Relaxed surfaces of TaMo5I2Te6H (P31)

Miller indices refer to the conventional cell with roughly a = 10.6 Å, c = 11.8 Å. A slab's termination, or an adsorbate's site, needn't be the most stable one. Unless it was free, the lattice is the bulk crystal's, which may come from another functional.

A (11-20) slab (6 H, 12 I, 30 Mo, 6 Ta and 36 Te atoms), relaxed in RPBE with the first 36 atoms held:
90
Lattice="11.8172 0 0 0 18.9125 0 0 0 26.9163" pbc="T T F"
Mo 3.082 7.753 11.425
Mo 10.963 1.383 11.498
Mo 7.051 14.083 11.492
Mo 3.085 4.97 11.582
Mo 7.021 11.304 11.676
Mo 10.99 17.537 11.665
Te 0.745 9.258 12.105
Te 8.624 2.858 12.174
Te 4.855 15.602 12.182
Mo 8.735 0.033 12.375
Mo 4.768 12.78 12.366
Te 0.746 3.647 12.522
Ta 0.782 6.461 12.452
Te 4.685 9.963 12.639
Te 8.794 16.18 12.635
Te 0.916 15.499 12.91
Te 4.685 2.951 13.031
Te 8.624 9.148 12.983
Te 10.967 0.191 14.007
Te 3.08 6.512 13.982
Te 6.994 12.942 13.999
Te 3.055 18.403 14.305
Te 7.028 5.872 14.424
Te 10.958 12.146 14.423
Mo 7.024 3.104 14.647
Mo 10.96 9.311 14.626
Mo 3.112 15.661 14.57
Te 7.019 0.255 14.782
Te 3.089 12.849 14.755
Te 10.933 6.481 14.882
Ta 8.66 10.847 15.232
Mo 0.829 17.069 15.262
Mo 4.796 4.539 15.377
Mo 0.856 14.341 15.434
Ta 4.721 1.605 15.503
Mo 8.707 7.976 15.559
Te 0.874 6.156 7.498
Te 4.733 12.493 7.604
Te 8.677 18.736 7.555
Te 3.011 8.97 8.786
Te 10.962 2.669 8.871
Te 7.002 15.329 8.897
Te 3.159 3.525 9.19
Mo 3.032 6.235 9.164
Te 7.101 9.813 9.24
Mo 7.007 12.581 9.225
Mo 10.93 18.774 9.195
Te 11.024 16.041 9.34
Ta 8.72 1.342 9.862
Mo 0.85 7.599 9.853
Mo 4.837 13.964 9.945
Mo 0.874 4.857 9.967
Ta 4.768 10.998 10.032
Mo 8.748 17.401 10.069
I 5.395 6.328 10.649
I 10.29 6.307 10.64
I 9.349 12.624 10.742
I 2.433 12.692 10.667
I 1.473 18.892 10.696
I 6.37 18.91 10.727
H 1.911 6.29 10.829
H 5.861 12.528 10.776
H 9.826 18.867 10.769
H 5.85 3.127 16.19
H 9.796 9.511 16.15
I 5.41 15.73 16.226
H 1.949 15.795 16.194
I 9.328 3.109 16.308
I 2.414 3.191 16.312
I 1.456 9.369 16.27
I 10.312 15.715 16.288
I 6.357 9.413 16.359
Mo 3.089 17.202 16.884
Mo 7.008 4.597 16.975
Mo 10.949 10.842 16.971
Mo 3.067 14.431 17.006
Mo 6.979 1.829 17.095
Mo 10.921 8.117 17.078
Te 0.723 18.608 17.63
Te 8.602 12.22 17.696
Mo 4.799 3.249 17.812
Te 4.768 5.981 17.753
Mo 8.778 9.486 17.825
Ta 0.893 15.908 17.879
Te 0.803 13.081 18.049
Te 4.739 0.471 18.168
Te 8.786 6.721 18.158
Te 7.002 3.297 19.434
Te 10.988 9.52 19.432
Te 3.152 15.84 19.412

A (11-20) slab with C added as an adsorbate (1 C, 6 H, 12 I, 30 Mo, 6 Ta and 36 Te atoms), relaxed in RPBE with the first 45 atoms held:
91
Lattice="11.8172 0 0 0 18.9125 0 0 0 26.9163" pbc="T T F"
Te 0.874 6.156 6.248
Te 8.677 18.736 6.305
Te 4.733 12.493 6.354
Te 3.011 8.97 7.536
Te 10.962 2.669 7.621
Te 7.002 15.329 7.647
Te 3.159 3.525 7.94
Mo 3.032 6.235 7.914
Mo 10.93 18.774 7.945
Te 7.101 9.813 7.99
Mo 7.007 12.581 7.975
Te 11.024 16.041 8.09
Ta 8.72 1.342 8.612
Mo 0.85 7.599 8.603
Mo 0.874 4.857 8.717
Mo 4.837 13.964 8.695
Ta 4.768 10.998 8.782
Mo 8.748 17.401 8.819
I 5.395 6.328 9.399
I 10.29 6.307 9.39
I 2.433 12.692 9.417
I 1.473 18.892 9.446
H 5.861 12.528 9.526
I 9.349 12.624 9.492
I 6.37 18.91 9.477
H 9.826 18.867 9.519
H 1.911 6.29 9.579
Mo 10.963 1.383 10.248
Mo 3.082 7.753 10.175
Mo 7.051 14.083 10.242
Mo 3.085 4.97 10.332
Mo 7.021 11.304 10.426
Mo 10.99 17.537 10.415
Te 8.624 2.858 10.924
Te 0.745 9.258 10.855
Te 4.855 15.602 10.932
Mo 8.735 0.033 11.125
Mo 4.768 12.78 11.116
Ta 0.782 6.461 11.202
Te 0.746 3.647 11.272
Te 4.685 9.963 11.389
Te 8.794 16.18 11.385
Te 8.624 9.148 11.733
Te 0.916 15.499 11.66
Te 4.685 2.951 11.781
Te 3.08 6.531 12.732
Te 10.967 0.192 12.766
Te 6.991 12.945 12.752
Te 3.027 18.38 13.095
Te 7.013 5.786 13.166
Mo 3.144 15.651 13.293
Mo 7.022 3.019 13.365
Mo 10.925 9.299 13.434
Te 10.955 12.106 13.352
Te 3.146 12.814 13.489
Te 7.03 0.16 13.585
Te 10.924 6.46 13.659
Ta 8.587 10.85 14.005
Mo 0.812 17.023 14.032
Mo 4.758 4.54 14.106
Mo 0.887 14.288 14.136
Ta 4.697 1.597 14.21
Mo 8.628 7.914 14.272
H 5.823 3.111 14.891
H 9.696 9.46 14.884
H 1.97 15.774 14.88
I 2.383 3.165 15.025
I 6.231 9.307 14.967
I 10.279 15.642 15.014
I 5.482 15.763 14.958
I 9.302 3.046 15.058
I 1.328 9.391 15.206
Mo 3.083 17.141 15.648
Mo 6.971 4.534 15.712
Mo 3.1 14.427 15.734
Mo 6.938 1.783 15.833
Mo 10.785 8.069 15.873
Mo 10.735 10.786 15.885
C 1.231 13.743 16.109
Te 0.773 18.514 16.425
Mo 4.762 3.186 16.53
Te 4.72 5.922 16.498
Te 8.313 12.092 16.502
Mo 8.569 9.367 16.554
Ta 0.78 15.783 16.645
Te 4.73 0.41 16.894
Te 8.658 6.623 16.88
Te 0.222 12.738 17.645
Te 6.951 3.231 18.177
Te 3.066 15.819 18.181
Te 10.678 9.368 18.291

A (11-20) slab with C added as an adsorbate (1 C, 6 H, 12 I, 30 Mo, 6 Ta and 36 Te atoms), relaxed in RPBE with the first 45 atoms held:
91
Lattice="11.8172 0 0 0 18.9125 0 0 0 26.9163" pbc="T T F"
Te 7.002 3.297 6.232
Te 10.988 9.52 6.234
Te 3.152 15.84 6.254
Te 4.739 0.471 7.498
Te 8.786 6.721 7.508
Te 0.803 13.081 7.617
Mo 8.778 9.486 7.841
Ta 0.893 15.908 7.787
Mo 4.799 3.249 7.854
Te 4.768 5.981 7.913
Te 8.602 12.22 7.97
Te 0.723 18.608 8.036
Mo 6.979 1.829 8.571
Mo 10.921 8.117 8.588
Mo 7.008 4.597 8.692
Mo 10.949 10.842 8.695
Mo 3.067 14.431 8.66
Mo 3.089 17.202 8.783
I 6.357 9.413 9.307
I 9.328 3.109 9.358
I 2.414 3.191 9.354
I 1.456 9.369 9.397
I 5.41 15.73 9.441
I 10.312 15.715 9.379
H 5.85 3.127 9.477
H 9.796 9.511 9.516
H 1.949 15.795 9.473
Mo 8.707 7.976 10.107
Ta 4.721 1.605 10.164
Mo 0.856 14.341 10.233
Mo 4.796 4.539 10.289
Ta 8.66 10.847 10.435
Mo 0.829 17.069 10.405
Te 10.933 6.481 10.784
Te 7.019 0.255 10.884
Te 3.089 12.849 10.911
Mo 7.024 3.104 11.02
Mo 10.96 9.311 11.041
Mo 3.112 15.661 11.097
Te 7.028 5.872 11.242
Te 10.958 12.146 11.244
Te 3.055 18.403 11.361
Te 10.967 0.191 11.66
Te 3.08 6.512 11.685
Te 6.994 12.942 11.667
Te 4.673 2.931 12.621
Te 8.661 9.129 12.678
Te 4.812 9.921 12.808
Te 0.905 15.489 12.753
Te 8.774 16.193 13.047
Te 0.741 3.674 13.121
Ta 0.778 6.482 13.184
Mo 8.721 0.058 13.262
Mo 4.742 12.721 13.309
Te 8.607 2.904 13.502
Te 0.736 9.289 13.582
Te 4.79 15.548 13.561
Mo 7.056 11.234 13.971
Mo 11.007 17.535 13.972
Mo 3.104 4.951 14.06
Mo 10.989 1.427 14.154
Mo 3.099 7.806 14.195
Mo 7.051 14.047 14.178
H 1.951 6.317 14.786
H 5.919 12.509 14.804
H 9.859 18.896 14.845
I 6.388 0.011 14.949
I 9.354 12.57 14.95
I 1.49 18.909 14.924
I 10.303 6.31 15.016
I 5.4 6.354 14.964
I 2.41 12.705 14.976
Ta 4.746 10.94 15.478
Mo 8.781 17.441 15.587
Mo 0.9 4.872 15.675
Ta 8.749 1.358 15.787
Mo 0.861 7.602 15.789
Mo 4.866 13.962 15.82
Te 11.059 16.065 16.312
Te 7.152 9.762 16.362
Mo 10.961 18.798 16.44
Te 3.188 3.542 16.459
Mo 3.056 6.255 16.463
Mo 7.027 12.559 16.497
Te 7.106 15.346 16.69
Te 10.994 2.684 16.79
Te 3.01 8.982 16.834
C 4.875 12.087 17.057
Te 0.908 6.166 18.146
Te 8.733 18.759 18.108
Te 5.201 13.286 18.647

A (11-20) slab (6 H, 12 I, 30 Mo, 6 Ta and 36 Te atoms), relaxed in RPBE with the first 45 atoms held:
90
Lattice="11.8172 0 0 0 18.9125 0 0 0 26.9163" pbc="T T F"
Te 7.002 3.297 6.232
Te 10.988 9.52 6.234
Te 3.152 15.84 6.254
Te 4.739 0.471 7.498
Te 8.786 6.721 7.508
Te 0.803 13.081 7.617
Mo 8.778 9.486 7.841
Ta 0.893 15.908 7.787
Mo 4.799 3.249 7.854
Te 4.768 5.981 7.913
Te 8.602 12.22 7.97
Te 0.723 18.608 8.036
Mo 6.979 1.829 8.571
Mo 10.921 8.117 8.588
Mo 7.008 4.597 8.692
Mo 10.949 10.842 8.695
Mo 3.067 14.431 8.66
Mo 3.089 17.202 8.783
I 6.357 9.413 9.307
I 9.328 3.109 9.358
I 2.414 3.191 9.354
I 1.456 9.369 9.397
I 5.41 15.73 9.441
I 10.312 15.715 9.379
H 5.85 3.127 9.477
H 9.796 9.511 9.516
H 1.949 15.795 9.473
Mo 8.707 7.976 10.107
Ta 4.721 1.605 10.164
Mo 0.856 14.341 10.233
Mo 4.796 4.539 10.289
Ta 8.66 10.847 10.435
Mo 0.829 17.069 10.405
Te 10.933 6.481 10.784
Te 7.019 0.255 10.884
Te 3.089 12.849 10.911
Mo 7.024 3.104 11.02
Mo 10.96 9.311 11.041
Mo 3.112 15.661 11.097
Te 7.028 5.872 11.242
Te 10.958 12.146 11.244
Te 3.055 18.403 11.361
Te 10.967 0.191 11.66
Te 3.08 6.512 11.685
Te 6.994 12.942 11.667
Te 4.671 2.928 12.618
Te 8.626 9.127 12.678
Te 0.909 15.48 12.757
Te 4.684 9.963 13.003
Te 8.771 16.197 13.028
Te 0.731 3.657 13.127
Ta 0.776 6.462 13.192
Mo 8.713 0.052 13.262
Mo 4.77 12.777 13.276
Te 8.606 2.9 13.51
Te 4.834 15.595 13.536
Te 0.724 9.267 13.6
Mo 7.055 11.276 13.95
Mo 10.991 17.523 13.973
Mo 3.095 4.932 14.061
Mo 10.978 1.41 14.166
Mo 3.087 7.777 14.219
Mo 7.062 14.074 14.163
H 1.94 6.285 14.796
H 5.894 12.507 14.844
I 6.371 0.009 14.936
I 9.37 12.618 14.884
I 1.472 18.889 14.944
H 9.834 18.873 14.852
I 5.398 6.324 14.969
I 10.301 6.296 15.032
I 2.454 12.665 15.009
Ta 4.8 10.973 15.609
Mo 8.749 17.415 15.583
Mo 0.893 4.849 15.684
Mo 4.862 13.92 15.73
Ta 8.73 1.344 15.792
Mo 0.868 7.578 15.81
Te 11.023 16.037 16.299
Te 7.14 9.785 16.386
Mo 7.04 12.55 16.414
Mo 10.932 18.77 16.448
Te 3.181 3.511 16.454
Mo 3.054 6.225 16.472
Te 10.978 2.661 16.8
Te 7.027 15.299 16.763
Te 3.032 8.956 16.871
Te 4.787 12.437 18.062
Te 8.691 18.736 18.101
Te 0.91 6.134 18.16

A (11-20) slab with O added as an adsorbate (6 H, 12 I, 30 Mo, 1 O, 6 Ta and 36 Te atoms), relaxed in RPBE with the first 45 atoms held:
91
Lattice="11.8172 0 0 0 18.9125 0 0 0 26.9163" pbc="T T F"
Te 0.874 6.156 6.248
Te 8.677 18.736 6.305
Te 4.733 12.493 6.354
Te 3.011 8.97 7.536
Te 10.962 2.669 7.621
Te 7.002 15.329 7.647
Te 3.159 3.525 7.94
Mo 3.032 6.235 7.914
Mo 10.93 18.774 7.945
Te 7.101 9.813 7.99
Mo 7.007 12.581 7.975
Te 11.024 16.041 8.09
Ta 8.72 1.342 8.612
Mo 0.85 7.599 8.603
Mo 0.874 4.857 8.717
Mo 4.837 13.964 8.695
Ta 4.768 10.998 8.782
Mo 8.748 17.401 8.819
I 5.395 6.328 9.399
I 10.29 6.307 9.39
I 2.433 12.692 9.417
I 1.473 18.892 9.446
H 5.861 12.528 9.526
I 9.349 12.624 9.492
I 6.37 18.91 9.477
H 9.826 18.867 9.519
H 1.911 6.29 9.579
Mo 10.963 1.383 10.248
Mo 3.082 7.753 10.175
Mo 7.051 14.083 10.242
Mo 3.085 4.97 10.332
Mo 7.021 11.304 10.426
Mo 10.99 17.537 10.415
Te 8.624 2.858 10.924
Te 0.745 9.258 10.855
Te 4.855 15.602 10.932
Mo 8.735 0.033 11.125
Mo 4.768 12.78 11.116
Ta 0.782 6.461 11.202
Te 0.746 3.647 11.272
Te 4.685 9.963 11.389
Te 8.794 16.18 11.385
Te 8.624 9.148 11.733
Te 0.916 15.499 11.66
Te 4.685 2.951 11.781
Te 3.085 6.535 12.726
Te 10.985 0.215 12.754
Te 6.987 12.955 12.753
Te 3.129 18.395 12.969
Te 10.966 12.125 13.123
Te 7.043 5.831 13.17
Mo 10.974 9.298 13.336
Mo 3.131 15.651 13.298
Mo 7.038 3.053 13.371
Te 3.104 12.803 13.496
Te 7.052 0.181 13.611
Te 10.952 6.461 13.652
Ta 8.652 10.888 13.959
Mo 0.913 17.132 13.975
Mo 4.785 4.573 14.095
Ta 4.721 1.629 14.212
Mo 0.905 14.312 14.2
Mo 8.692 7.954 14.284
H 9.78 9.508 14.836
H 5.847 3.154 14.899
I 2.402 3.204 15.015
I 1.444 9.385 15.015
I 5.387 15.716 15.012
I 10.393 15.741 14.98
I 9.318 3.084 15.066
I 6.34 9.403 15.053
H 1.85 15.826 15.053
Mo 3.044 17.26 15.533
Mo 7.002 4.59 15.711
Mo 10.923 10.851 15.687
Mo 2.968 14.419 15.692
Mo 6.951 1.833 15.846
Mo 10.906 8.134 15.815
Te 8.568 12.219 16.426
Te 0.707 18.632 16.353
Mo 4.778 3.251 16.523
Te 4.761 5.989 16.473
Mo 8.752 9.483 16.527
Te 0.735 13.098 16.805
Te 4.702 0.482 16.896
Te 8.776 6.725 16.892
Ta 0.45 16.002 17.206
Te 3.081 15.903 18.039
Te 6.962 3.303 18.177
Te 10.946 9.552 18.16
O 11.404 16.129 18.705

A (11-20) slab with O added as an adsorbate (6 H, 12 I, 30 Mo, 1 O, 6 Ta and 36 Te atoms), relaxed in RPBE with the first 45 atoms held:
91
Lattice="11.8172 0 0 0 18.9125 0 0 0 26.9163" pbc="T T F"
Te 7.002 3.297 6.232
Te 10.988 9.52 6.234
Te 3.152 15.84 6.254
Te 4.739 0.471 7.498
Te 8.786 6.721 7.508
Te 0.803 13.081 7.617
Mo 8.778 9.486 7.841
Ta 0.893 15.908 7.787
Mo 4.799 3.249 7.854
Te 4.768 5.981 7.913
Te 8.602 12.22 7.97
Te 0.723 18.608 8.036
Mo 6.979 1.829 8.571
Mo 10.921 8.117 8.588
Mo 7.008 4.597 8.692
Mo 10.949 10.842 8.695
Mo 3.067 14.431 8.66
Mo 3.089 17.202 8.783
I 6.357 9.413 9.307
I 9.328 3.109 9.358
I 2.414 3.191 9.354
I 1.456 9.369 9.397
I 5.41 15.73 9.441
I 10.312 15.715 9.379
H 5.85 3.127 9.477
H 9.796 9.511 9.516
H 1.949 15.795 9.473
Mo 8.707 7.976 10.107
Ta 4.721 1.605 10.164
Mo 0.856 14.341 10.233
Mo 4.796 4.539 10.289
Ta 8.66 10.847 10.435
Mo 0.829 17.069 10.405
Te 10.933 6.481 10.784
Te 7.019 0.255 10.884
Te 3.089 12.849 10.911
Mo 7.024 3.104 11.02
Mo 10.96 9.311 11.041
Mo 3.112 15.661 11.097
Te 7.028 5.872 11.242
Te 10.958 12.146 11.244
Te 3.055 18.403 11.361
Te 10.967 0.191 11.66
Te 3.08 6.512 11.685
Te 6.994 12.942 11.667
Te 4.692 2.931 12.627
Te 8.625 9.129 12.679
Te 0.911 15.482 12.761
Te 4.689 9.968 13.012
Te 8.801 16.166 13.003
Te 0.777 3.642 13.132
Ta 0.781 6.466 13.191
Mo 8.712 0.002 13.274
Mo 4.774 12.784 13.279
Te 8.81 2.821 13.429
Te 4.845 15.608 13.529
Te 0.729 9.271 13.59
Mo 7.058 11.285 13.954
Mo 10.997 17.538 13.974
Mo 3.105 4.937 14.068
Mo 11.079 1.386 14.192
Mo 3.094 7.781 14.222
Mo 7.068 14.078 14.156
H 1.945 6.294 14.798
H 9.746 0.084 14.887
H 5.894 12.516 14.854
I 9.379 12.619 14.881
I 1.542 18.834 14.927
I 6.37 0.05 14.974
I 5.394 6.329 14.99
I 10.303 6.306 15.021
I 2.46 12.678 15.012
Mo 8.751 17.452 15.515
Ta 4.804 10.984 15.617
Mo 0.887 4.862 15.678
Mo 4.87 13.937 15.726
Mo 0.865 7.591 15.802
Ta 8.398 1.902 16.013
Te 11.006 16.07 16.318
Te 7.142 9.796 16.391
Mo 7.048 12.562 16.413
Mo 10.968 18.811 16.365
Te 3.172 3.52 16.459
Mo 3.048 6.231 16.48
O 7.397 3.209 16.591
Te 7.04 15.32 16.747
Te 11.026 2.653 16.832
Te 3.029 8.965 16.871
Te 8.742 18.808 17.988
Te 4.795 12.459 18.06
Te 0.892 6.151 18.154

A (11-20) slab (6 H, 12 I, 30 Mo, 6 Ta and 36 Te atoms), relaxed in RPBE with the first 45 atoms held:
90
Lattice="11.8172 0 0 0 18.9125 0 0 0 26.9163" pbc="T T F"
Te 0.874 6.156 6.248
Te 8.677 18.736 6.305
Te 4.733 12.493 6.354
Te 3.011 8.97 7.536
Te 10.962 2.669 7.621
Te 7.002 15.329 7.647
Te 3.159 3.525 7.94
Mo 3.032 6.235 7.914
Mo 10.93 18.774 7.945
Te 7.101 9.813 7.99
Mo 7.007 12.581 7.975
Te 11.024 16.041 8.09
Ta 8.72 1.342 8.612
Mo 0.85 7.599 8.603
Mo 0.874 4.857 8.717
Mo 4.837 13.964 8.695
Ta 4.768 10.998 8.782
Mo 8.748 17.401 8.819
I 5.395 6.328 9.399
I 10.29 6.307 9.39
I 2.433 12.692 9.417
I 1.473 18.892 9.446
H 5.861 12.528 9.526
I 9.349 12.624 9.492
I 6.37 18.91 9.477
H 9.826 18.867 9.519
H 1.911 6.29 9.579
Mo 10.963 1.383 10.248
Mo 3.082 7.753 10.175
Mo 7.051 14.083 10.242
Mo 3.085 4.97 10.332
Mo 7.021 11.304 10.426
Mo 10.99 17.537 10.415
Te 8.624 2.858 10.924
Te 0.745 9.258 10.855
Te 4.855 15.602 10.932
Mo 8.735 0.033 11.125
Mo 4.768 12.78 11.116
Ta 0.782 6.461 11.202
Te 0.746 3.647 11.272
Te 4.685 9.963 11.389
Te 8.794 16.18 11.385
Te 8.624 9.148 11.733
Te 0.916 15.499 11.66
Te 4.685 2.951 11.781
Te 3.086 6.531 12.725
Te 10.972 0.208 12.757
Te 6.992 12.948 12.752
Te 3.091 18.387 13.038
Te 10.978 12.125 13.147
Te 7.042 5.832 13.171
Mo 10.978 9.29 13.337
Mo 3.125 15.643 13.295
Mo 7.039 3.054 13.366
Te 3.089 12.819 13.516
Te 7.053 0.183 13.611
Te 10.942 6.452 13.643
Ta 8.666 10.884 13.961
Mo 0.853 17.099 13.974
Mo 4.785 4.573 14.099
Ta 4.72 1.626 14.213
Mo 0.849 14.324 14.179
Mo 8.693 7.957 14.285
H 9.792 9.51 14.844
H 5.85 3.15 14.896
H 1.938 15.791 14.904
I 2.408 3.204 15.025
I 1.453 9.356 15.006
I 5.411 15.714 14.964
I 10.323 15.731 14.994
I 9.32 3.085 15.058
I 6.351 9.413 15.065
Mo 3.094 17.193 15.61
Mo 7.004 4.589 15.707
Mo 10.949 10.833 15.696
Mo 3.063 14.429 15.744
Mo 6.957 1.832 15.844
Mo 10.91 8.118 15.81
Te 8.605 12.22 16.429
Te 0.733 18.613 16.354
Mo 4.786 3.249 16.526
Te 4.765 5.988 16.478
Mo 8.767 9.483 16.534
Ta 0.89 15.91 16.597
Te 0.797 13.083 16.794
Te 4.716 0.479 16.898
Te 8.773 6.723 16.891
Te 3.143 15.843 18.144
Te 6.975 3.304 18.175
Te 10.963 9.524 18.163
